Relaxed structures: R-3m Ca2AsI(10-14) on Pm-3m SrTiO3(100)

2 cells of Ca2AsI(10-14) on 5 of SrTiO3(100), with [20-2-1] along [012]; the film is strained by −0.2% and −2.6% in the plane and +0.9% along its normal. The learned potential PET-MAD placed the film on the substrate, for up to three pairs of terminations. DFT then relaxed up to 6 Å on each side of the interface, with the rest of the substrate held and the rest of the film rigid, and the same atoms of each slab alone.

The interface (12 As, 24 Ca, 12 I, 75 O, 25 Sr and 25 Ti atoms), relaxed in r2SCAN+rVV10:
173
Lattice="3.902 7.804 0 -7.804 3.902 0 0 0 50.4" pbc="T T F"
O -1.954 1.948 7.208
O -5.856 5.85 7.208
O -1.954 5.85 7.208
O 1.948 5.85 7.208
O -1.954 9.752 7.208
Sr -7.8 3.904 7.416
Sr -3.898 3.904 7.416
Sr 0.004 3.904 7.416
Sr -3.898 7.806 7.416
Sr 0.004 7.806 7.416
Ti -1.95 1.952 9.108
Ti -5.852 5.854 9.108
Ti -1.95 5.854 9.108
Ti 1.952 5.854 9.108
Ti -1.95 9.756 9.108
O -0.001 1.949 9.154
O -5.854 3.9 9.153
O -1.952 3.9 9.153
O 1.95 3.9 9.153
O -3.903 5.851 9.154
O -0.001 5.851 9.154
O -1.952 7.802 9.153
O 1.95 7.802 9.153
O -3.903 9.753 9.154
O -0.001 9.753 9.154
O -1.952 1.949 11.119
O -5.854 5.851 11.119
O -1.952 5.851 11.119
O 1.95 5.851 11.119
O -1.952 9.753 11.119
Sr -7.802 3.903 11.162
Sr -3.9 3.903 11.162
Sr 0.002 3.903 11.162
Sr -3.9 7.805 11.162
Sr 0.002 7.805 11.162
O -3.902 1.951 13.054
Ti -1.951 1.951 13.054
O 0 1.951 13.054
O -5.853 3.902 13.054
O -1.951 3.902 13.054
O 1.951 3.902 13.054
Ti -5.853 5.853 13.054
O -3.902 5.853 13.054
Ti -1.951 5.853 13.054
O 0 5.853 13.054
Ti 1.951 5.853 13.054
O -1.951 7.804 13.054
O 1.951 7.804 13.054
O -3.902 9.755 13.054
Ti -1.951 9.755 13.054
Sr 0 0 15.005
O -1.951 1.951 15.005
Sr -3.902 3.902 15.005
Sr 0 3.902 15.005
O -5.853 5.853 15.005
O -1.951 5.853 15.005
O 1.951 5.853 15.005
Sr -3.902 7.804 15.005
Sr 0 7.804 15.005
O -1.951 9.755 15.005
O -3.902 1.951 16.956
Ti -1.951 1.951 16.956
O 0 1.951 16.956
O -5.853 3.902 16.956
O -1.951 3.902 16.956
O 1.951 3.902 16.956
Ti -5.853 5.853 16.956
O -3.902 5.853 16.956
Ti -1.951 5.853 16.956
O 0 5.853 16.956
Ti 1.951 5.853 16.956
O -1.951 7.804 16.956
O 1.951 7.804 16.956
O -3.902 9.755 16.956
Ti -1.951 9.755 16.956
Sr 0 0 18.907
O -1.951 1.951 18.907
Sr -3.902 3.902 18.907
Sr 0 3.902 18.907
O -5.853 5.853 18.907
O -1.951 5.853 18.907
O 1.951 5.853 18.907
Sr -3.902 7.804 18.907
Sr 0 7.804 18.907
O -1.951 9.755 18.907
Ti -1.958 1.901 20.808
O 0.007 1.975 20.834
O -5.846 3.897 20.751
Ti -5.854 5.831 20.846
O 1.96 7.828 20.773
O -3.905 9.754 20.83
Ti -1.943 9.759 20.808
O -3.904 1.968 20.906
O -1.968 3.904 20.865
Ti -1.932 5.836 20.901
O 0.005 5.849 20.852
Ti 1.963 5.824 20.862
O -3.907 5.885 20.863
O -1.93 7.827 20.9
O 1.946 3.91 20.958
O -1.847 1.893 22.795
Sr -0.107 3.899 22.803
Sr -3.844 3.985 22.794
O -5.863 5.579 22.796
O -1.939 5.825 22.844
O 1.943 6.109 22.794
Sr 3.878 7.775 22.835
O -2.085 9.903 22.802
Sr -3.725 7.739 22.868
Sr -0.04 7.685 22.955
O -5.848 7.773 24.097
O -3.886 2.066 24.397
Ti -1.933 1.849 24.613
Ti 1.997 5.584 24.624
Ti -5.891 5.848 24.65
Ti -1.793 9.873 24.591
O -0.019 1.966 24.724
O -3.92 5.906 24.803
O 0.016 5.864 24.852
O -1.928 8.031 24.903
O -3.973 9.714 24.852
O -1.928 3.821 25.045
O -5.818 3.981 25.027
O 1.778 7.881 25.003
Ti -1.987 5.685 25.075
Ca -3.332 8.473 26.79
Ca 0.596 6.921 26.891
As 1.785 3.965 27.156
Ca -0.962 3.282 27.471
As -2.051 5.977 27.541
Ca -4.876 5.11 27.594
I -0.229 9.841 27.643
I 3.709 7.827 27.733
Ca 1.749 3.875 30.183
Ca -2.148 5.814 30.41
As -1.039 3.172 30.484
As -4.938 5.128 30.514
I 0.876 7.026 30.578
I -3.017 8.968 30.603
Ca 0.062 0.5 30.8
Ca -3.838 2.449 30.815
Ca -1.128 2.995 33.438
Ca -5.03 4.946 33.438
As -0.016 0.342 33.688
As -3.918 2.293 33.688
I 1.934 4.244 33.687
I -1.968 6.195 33.687
Ca 1.095 7.442 33.936
Ca -2.807 9.393 33.936
Ca -0.106 0.162 36.593
Ca -4.008 2.113 36.593
I -0.946 3.362 36.842
I -4.848 5.313 36.842
As 1.006 7.263 36.842
As -2.896 9.214 36.842
Ca 2.117 4.609 37.091
Ca -1.785 6.559 37.091
Ca 0.916 7.086 39.758
Ca -2.986 9.037 39.758
I 0.072 0.525 39.928
I -3.83 2.476 39.928
As 2.025 4.428 39.978
As -1.877 6.379 39.978
Ca -0.769 3.72 40.219
Ca -4.67 5.671 40.219
Ca 1.92 4.229 42.863
Ca -1.982 6.18 42.863
As -0.87 3.523 43.132
As -4.772 5.474 43.132
Ca 0.282 0.951 43.165
Ca -3.62 2.902 43.165
I 1.104 7.472 43.205
I -2.798 9.423 43.205

The strained slab of R-3m Ca2AsI(10-14) alone (12 As, 24 Ca and 12 I atoms), relaxed in r2SCAN+rVV10:
48
Lattice="3.902 7.804 0 -7.804 3.902 0 0 0 30.24" pbc="T T F"
I -0.101 0.136 7.188
I -4.005 2.085 7.184
Ca 0.724 6.655 7.219
Ca -3.178 8.607 7.219
As 1.879 4.087 7.256
As -2.024 6.038 7.257
Ca -0.916 3.377 7.514
Ca -4.817 5.329 7.515
Ca 1.773 3.878 10.163
Ca -2.127 5.827 10.164
As -1.016 3.17 10.402
As -4.919 5.122 10.402
I 0.935 7.078 10.451
I -2.966 9.029 10.45
Ca 0.096 0.514 10.622
Ca -3.807 2.467 10.622
Ca -1.107 2.986 13.289
Ca -5.009 4.937 13.289
As 0.005 0.332 13.538
As -3.897 2.283 13.538
I 1.956 4.235 13.538
I -1.946 6.186 13.538
Ca 1.117 7.432 13.786
Ca -2.785 9.383 13.786
Ca -0.084 0.153 16.444
Ca -3.986 2.104 16.444
I -0.924 3.353 16.692
I -4.826 5.304 16.692
As 1.027 7.254 16.693
As -2.875 9.205 16.693
Ca 2.139 4.599 16.941
Ca -1.763 6.55 16.941
Ca 0.937 7.077 19.609
Ca -2.965 9.028 19.609
I 0.094 0.516 19.778
I -3.808 2.467 19.778
As 2.046 4.419 19.828
As -1.856 6.37 19.828
Ca -0.747 3.71 20.069
Ca -4.649 5.662 20.069
Ca 1.941 4.22 22.713
Ca -1.961 6.171 22.713
Ca 0.304 0.941 23.016
Ca -3.598 2.892 23.016
As -0.848 3.514 22.983
As -4.75 5.465 22.983
I 1.126 7.462 23.056
I -2.776 9.413 23.056

The interface (12 As, 24 Ca, 12 I, 75 O, 25 Sr and 25 Ti atoms), relaxed in r2SCAN+rVV10:
173
Lattice="3.902 7.804 0 -7.804 3.902 0 0 0 50.4" pbc="T T F"
O -3.856 1.979 6.992
O 0.046 1.979 6.992
O -5.815 3.936 6.986
O -1.913 3.936 6.986
O -3.856 5.881 6.992
O 0.046 5.881 6.992
O -5.815 7.838 6.986
O -1.913 7.838 6.986
O 1.989 7.838 6.986
O -3.856 9.783 6.992
Ti -2.012 1.905 7.08
Ti -5.914 5.807 7.08
Ti -2.012 5.807 7.08
Ti 1.89 5.807 7.08
Ti -2.012 9.709 7.08
Sr -3.937 3.886 8.82
Sr -0.035 3.886 8.82
Sr -3.937 7.788 8.82
Sr -0.035 7.788 8.82
Sr 3.867 7.788 8.82
O -1.932 1.957 8.92
O -5.834 5.859 8.92
O -1.932 5.859 8.92
O 1.97 5.859 8.92
O -1.932 9.761 8.92
Ti -1.994 1.948 10.888
O -3.88 1.952 10.871
O 0.022 1.952 10.871
O -5.825 3.902 10.871
O -1.923 3.902 10.871
Ti -5.896 5.85 10.888
Ti -1.994 5.85 10.888
Ti 1.908 5.85 10.888
O -3.88 5.854 10.871
O 0.022 5.854 10.871
O -5.825 7.804 10.871
O -1.923 7.804 10.871
O 1.979 7.804 10.871
O -3.88 9.755 10.871
Ti -1.994 9.752 10.888
Sr 0 0 12.81
O -1.951 1.951 12.81
Sr -3.902 3.902 12.81
Sr 0 3.902 12.81
O -5.853 5.853 12.81
O -1.951 5.853 12.81
O 1.951 5.853 12.81
Sr -3.902 7.804 12.81
Sr 0 7.804 12.81
O -1.951 9.755 12.81
O -3.902 1.951 14.761
Ti -1.951 1.951 14.761
O 0 1.951 14.761
O -5.853 3.902 14.761
O -1.951 3.902 14.761
O 1.951 3.902 14.761
Ti -5.853 5.853 14.761
O -3.902 5.853 14.761
Ti -1.951 5.853 14.761
O 0 5.853 14.761
Ti 1.951 5.853 14.761
O -1.951 7.804 14.761
O 1.951 7.804 14.761
O -3.902 9.755 14.761
Ti -1.951 9.755 14.761
Sr 0 0 16.712
O -1.951 1.951 16.712
Sr -3.902 3.902 16.712
Sr 0 3.902 16.712
O -5.853 5.853 16.712
O -1.951 5.853 16.712
O 1.951 5.853 16.712
Sr -3.902 7.804 16.712
Sr 0 7.804 16.712
O -1.951 9.755 16.712
O -3.902 1.951 18.663
Ti -1.951 1.951 18.663
O 0 1.951 18.663
O -5.853 3.902 18.663
O -1.951 3.902 18.663
O 1.951 3.902 18.663
Ti -5.853 5.853 18.663
O -3.902 5.853 18.663
Ti -1.951 5.853 18.663
O 0 5.853 18.663
Ti 1.951 5.853 18.663
O -1.951 7.804 18.663
O 1.951 7.804 18.663
O -3.902 9.755 18.663
Ti -1.951 9.755 18.663
Sr -0.005 0.035 20.562
O -1.974 1.95 20.573
Sr -3.89 3.916 20.569
Sr -0.013 3.905 20.575
O 1.964 5.825 20.643
O -5.867 5.865 20.585
O -1.912 5.868 20.588
Sr -3.915 7.787 20.572
Sr 0.007 7.792 20.57
O -1.964 9.734 20.648
O -3.927 5.862 22.435
O 0.015 1.956 22.49
O -1.952 3.889 22.501
O 1.961 7.807 22.467
Ti -1.944 1.957 22.588
O -5.844 3.86 22.596
Ti -5.852 5.891 22.61
Ti -2.004 5.85 22.613
Ti 1.955 5.895 22.62
O -1.949 7.798 22.596
Ti -1.955 9.732 22.566
O -0.01 9.745 22.596
O 1.938 3.943 22.67
O 0.007 5.853 22.665
O -3.88 9.745 22.655
Sr -3.933 3.861 24.331
Sr -7.731 3.987 24.265
Sr -0.011 7.797 24.317
O -1.847 1.914 24.443
Sr -0.1 3.956 24.36
O -2.169 5.729 24.442
Sr -3.95 7.763 24.415
O -5.827 5.807 24.455
O 2.024 6.141 24.616
O -1.856 9.628 24.763
Ca 2.117 6.595 26.845
Ca -1.837 9.094 27.013
As -0.585 6.332 27.438
As -4.508 8.095 27.545
I -2.682 2.455 27.6
I -6.673 4.341 27.589
Ca -3.304 5.578 27.938
Ca 0.475 3.624 28.057
Ca -0.641 6.248 30.448
Ca -4.551 8.153 30.489
I -1.532 9.396 30.741
As 0.438 3.558 30.828
As -3.449 5.493 30.788
I 2.385 7.433 30.794
Ca -2.373 2.817 31.036
Ca -6.264 4.771 31.045
Ca 0.347 3.363 33.683
Ca -3.555 5.313 33.683
As -2.444 2.66 33.932
As -6.346 4.611 33.932
I -0.493 6.563 33.932
I -4.395 8.513 33.932
Ca 2.57 7.809 34.18
Ca -1.332 9.76 34.18
Ca -2.533 2.48 36.838
Ca -6.435 4.431 36.838
I 0.529 3.729 37.087
I -3.373 5.68 37.087
As 2.48 7.631 37.087
As -1.422 9.582 37.087
Ca -0.31 6.927 37.335
Ca -4.212 8.878 37.335
Ca 2.39 7.454 40.003
Ca -1.512 9.405 40.003
I -2.355 2.843 40.172
I -6.257 4.794 40.172
As -0.403 6.747 40.222
As -4.305 8.698 40.222
Ca 0.706 4.087 40.463
Ca -3.196 6.038 40.463
Ca -0.508 6.548 43.108
Ca -4.409 8.499 43.108
Ca -2.145 3.269 43.41
As 0.605 3.89 43.377
Ca -6.047 5.22 43.41
As -3.297 5.841 43.377
I 2.579 7.839 43.45
I -1.323 9.79 43.45
